Relaxed structures: In0.5625Al0.4375As/GaAs0.0625Sb0.9375 on InP(001)

Each layer is strained to the substrate's lattice, and an alloy is one quasirandom cell.

A superlattice of the two layers (Al11As26Ga24In13Sb22), relaxed in r2SCAN:
96
Lattice="8.3226 0 0 0 8.3226 0 0 0 36.4952" pbc="T T T"
In 0.006 4.177 0.716
Al 4.156 4.179 0.75
In 4.185 8.303 0.818
In 8.296 8.302 0.827
As 6.156 4.159 2.228
As 2.171 4.256 2.194
As 2.081 8.229 2.37
As 6.238 0.003 2.451
Al 6.228 2.143 3.706
Al 2.094 6.186 3.71
Al 6.229 6.181 3.692
In 2.094 2.135 3.752
As 8.316 6.118 5.049
As 4.168 6.129 5.069
As 4.286 2.183 5.197
As 8.2 2.19 5.175
Al 4.196 4.195 6.594
Al 8.288 4.194 6.591
In 4.201 8.28 6.589
In 8.279 8.28 6.591
As 2.083 4.167 7.893
As 6.24 4.279 8.009
As 2.089 0.005 8.104
As 6.228 8.219 8.224
In 6.224 2.148 9.582
In 2.106 2.153 9.586
In 2.104 6.18 9.586
Al 6.226 6.184 9.579
As 8.211 6.204 10.999
As 0 2.105 11.123
As 4.282 6.11 11.089
As 4.169 2.205 11.211
In 4.203 8.283 12.587
In 8.278 8.276 12.595
Al 4.208 4.198 12.651
In 8.272 4.198 12.667
As 2.183 4.29 14.049
As 2.081 8.204 14.103
As 6.135 4.167 14.225
As 6.237 8.321 14.242
In 2.1 2.099 15.5
Al 2.1 6.233 15.544
Al 6.222 2.072 15.588
Al 6.222 6.254 15.592
As 0.019 6.246 16.916
As 4.228 2.058 17.032
As 8.255 2.077 16.988
As 4.141 6.267 16.959
Ga 4.169 4.179 18.317
Ga 8.313 4.179 18.304
Ga 0.065 8.309 18.362
Ga 4.092 8.308 18.407
As 2.069 0 19.842
Sb 2.076 4.16 19.863
Sb 6.244 4.182 19.894
Sb 6.251 8.302 19.901
Ga 2.076 1.982 21.338
Ga 2.076 6.34 21.337
Ga 6.244 2.081 21.436
Ga 6.245 6.241 21.48
Sb 0.022 2.064 22.975
Sb 4.138 2.063 22.97
Sb 0.034 6.257 22.989
Sb 4.127 6.259 22.984
Ga 0.019 4.157 24.55
Ga 4.142 4.157 24.549
Ga 0.002 0.003 24.57
Ga 4.159 0.003 24.57
Sb 2.079 0.001 26.141
Sb 6.243 0 26.138
Sb 2.079 4.159 26.145
Sb 6.244 4.161 26.139
Ga 2.077 2.079 27.71
Ga 6.246 2.065 27.732
Ga 2.077 6.243 27.712
Ga 6.245 6.257 27.734
Sb 0.017 2.054 29.308
Sb 4.144 2.061 29.29
Sb 0.016 6.268 29.314
Sb 4.146 6.261 29.297
Ga 0.003 4.158 30.841
Ga 4.16 4.158 30.829
Ga 4.069 0.004 30.914
Ga 0.093 0.004 30.954
As 2.105 0.003 32.419
Sb 6.219 0.013 32.42
Sb 6.237 4.149 32.402
Sb 2.087 4.159 32.405
Ga 2.108 1.99 33.906
Ga 2.107 6.333 33.896
Ga 6.217 2.084 34.005
Ga 6.215 6.238 33.956
Sb 0.007 6.283 35.443
Sb 0.026 2.037 35.482
Sb 4.154 6.186 35.539
Sb 4.135 2.135 35.579
